Relaxed crystal structures

Ba2Cu3O5 (Cmmm), relaxed in r2SCAN+U:
{"group": "Cmmm", "cell": {"a": 3.985, "b": 19.598, "c": 3.838}, "sites": [["Ba", "4i", 0, 0.1031, 0], ["Cu", "2c", 0.5, 0, 0.5], ["Cu", "4j", 0, 0.3014, 0.5], ["O", "2d", 0, 0, 0.5], ["O", "4j", 0, 0.2051, 0.5], ["O", "4j", 0, 0.3999, 0.5]]}

CuTaO3 (C2/m), relaxed in r2SCAN+U:
{"group": "C2/m", "cell": {"a": 9.483, "b": 8.482, "c": 7.267, "beta": 89.76}, "sites": [["Ta", "4g", 0, 0.1929, 0], ["Ta", "4i", 0.7492, 0, 0.2012], ["Cu", "8j", 0.6321, 0.1692, 0.5933], ["O", "4i", 0.8692, 0, 0.9584], ["O", "8j", 0.8996, 0.1687, 0.2421], ["O", "8j", 0.8729, 0.3374, 0.8931], ["O", "4i", 0.6801, 0, 0.4462]]}

BaNd2CuO5 (Pnma), relaxed in r2SCAN+U:
{"group": "Pnma", "cell": {"a": 12.513, "b": 5.827, "c": 7.397}, "sites": [["Ba", "4c", 0.908, 0.25, 0.931], ["Nd", "4c", 0.2886, 0.25, 0.112], ["Nd", "4c", 0.0744, 0.25, 0.394], ["Cu", "4c", 0.6604, 0.25, 0.7163], ["O", "8d", 0.4326, 0.9867, 0.1696], ["O", "8d", 0.2273, 0.5103, 0.3463], ["O", "4c", 0.0968, 0.25, 0.0716]]}

Ba2CuTeO6 (P-1), relaxed in r2SCAN+U:
{"group": "P-1", "cell": {"a": 5.875, "b": 5.896, "c": 10.124, "alpha": 104.44, "beta": 105.87, "gamma": 58.26}, "sites": [["Ba", "2i", 0.1336, 0.1276, 0.3786], ["Ba", "2i", 0.2724, 0.2935, 0.8505], ["Te", "1a", 0, 0, 0], ["Te", "1h", 0.5, 0.5, 0.5], ["Cu", "2i", 0.4202, 0.395, 0.2148], ["O", "2i", 0.6464, 0.626, 0.4046], ["O", "2i", 0.1757, 0.6186, 0.358], ["O", "2i", 0.6333, 0.165, 0.3776], ["O", "2i", 0.7924, 0.8468, 0.8745], ["O", "2i", 0.2534, 0.8432, 0.8717], ["O", "2i", 0.786, 0.3297, 0.9127]]}

Ba2CuWO6 (C2/m), relaxed in r2SCAN+U:
{"group": "C2/m", "cell": {"a": 10.245, "b": 5.704, "c": 10.044, "beta": 108}, "sites": [["Ba", "4i", 0.1293, 0, 0.3798], ["Ba", "4i", 0.283, 0, 0.8491], ["Cu", "4i", 0.4032, 0, 0.2144], ["W", "2a", 0, 0, 0], ["W", "2d", 0, 0.5, 0.5], ["O", "4i", 0.1815, 0, 0.1288], ["O", "4i", 0.3649, 0, 0.5964], ["O", "8j", 0.0529, 0.2411, 0.8922], ["O", "8j", 0.1035, 0.2682, 0.6304]]}

Ba2CuWO6 (Cmc21), relaxed in r2SCAN+U:
{"group": "Cmc2_1", "cell": {"a": 5.719, "b": 10.186, "c": 9.671}, "sites": [["Ba", "4a", 0, -0.0041, 0.005], ["Ba", "4a", 0, 0.3443, 0.2855], ["W", "4a", 0, 0.3234, 0.6573], ["Cu", "4a", 0, 0.3271, 0.9407], ["O", "4a", 0, 0.1546, 0.7396], ["O", "8b", 0.2221, 0.387, 0.7945], ["O", "4a", 0, 0.4884, 0.5607], ["O", "8b", 0.2499, 0.2672, 0.5384]]}

Ba2CuTeO6 (Cmc21), relaxed in r2SCAN+U:
{"group": "Cmc2_1", "cell": {"a": 5.725, "b": 10.25, "c": 9.752}, "sites": [["Ba", "4a", 0, -0.0054, 0.005], ["Ba", "4a", 0, 0.344, 0.2862], ["Te", "4a", 0, 0.3247, 0.6563], ["Cu", "4a", 0, 0.3255, 0.9385], ["O", "4a", 0, 0.1556, 0.7392], ["O", "8b", 0.223, 0.3859, 0.7944], ["O", "4a", 0, 0.4894, 0.5629], ["O", "8b", 0.2477, 0.2704, 0.5337]]}

Ba2CuMoO6 (Cmc21), relaxed in r2SCAN+U:
{"group": "Cmc2_1", "cell": {"a": 5.714, "b": 10.146, "c": 9.642}, "sites": [["Ba", "4a", 0, -0.0033, 0.005], ["Ba", "4a", 0, 0.3437, 0.2829], ["Mo", "4a", 0, 0.3232, 0.6544], ["Cu", "4a", 0, 0.3282, 0.9371], ["O", "4a", 0, 0.1553, 0.7379], ["O", "8b", 0.2222, 0.3884, 0.7914], ["O", "4a", 0, 0.4875, 0.5566], ["O", "8b", 0.2504, 0.2659, 0.5358]]}

Ba2CuMoO6 (I4/mmm), relaxed in r2SCAN+U:
{"group": "I4/mmm", "cell": {"a": 5.554, "c": 8.685}, "sites": [["Ba", "4d", 0, 0.5, 0.25], ["Cu", "2a", 0, 0, 0], ["Mo", "2b", 0, 0, 0.5], ["O", "4e", 0, 0, 0.2807], ["O", "8h", 0.2542, 0.2542, 0]]}

Ba2CuMoO6 (Cmc21), relaxed in r2SCAN+U:
{"group": "Cmc2_1", "cell": {"a": 5.624, "b": 10.237, "c": 18.931}, "sites": [["Ba", "4a", 0, 0.8034, 0.3973], ["Ba", "4a", 0, 0.1464, 0.5112], ["Ba", "4a", 0, 0.498, 0.6463], ["Ba", "4a", 0, 0.8554, 0.7728], ["Mo", "4a", 0, 0.467, 0.3295], ["Mo", "4a", 0, 0.8223, 0.587], ["Cu", "4a", 0, 0.4773, 0.4725], ["Cu", "4a", 0, 0.1749, 0.7074], ["O", "4a", 0, 0.3065, 0.3814], ["O", "8b", 0.2281, 0.5365, 0.3974], ["O", "4a", 0, 0.6269, 0.2794], ["O", "8b", 0.2504, 0.4017, 0.2706], ["O", "4a", 0, 0.6662, 0.5303], ["O", "8b", 0.2563, 0.3926, 0.5259], ["O", "4a", 0, 0.9809, 0.6379], ["O", "8b", 0.2426, 0.751, 0.6473]]}
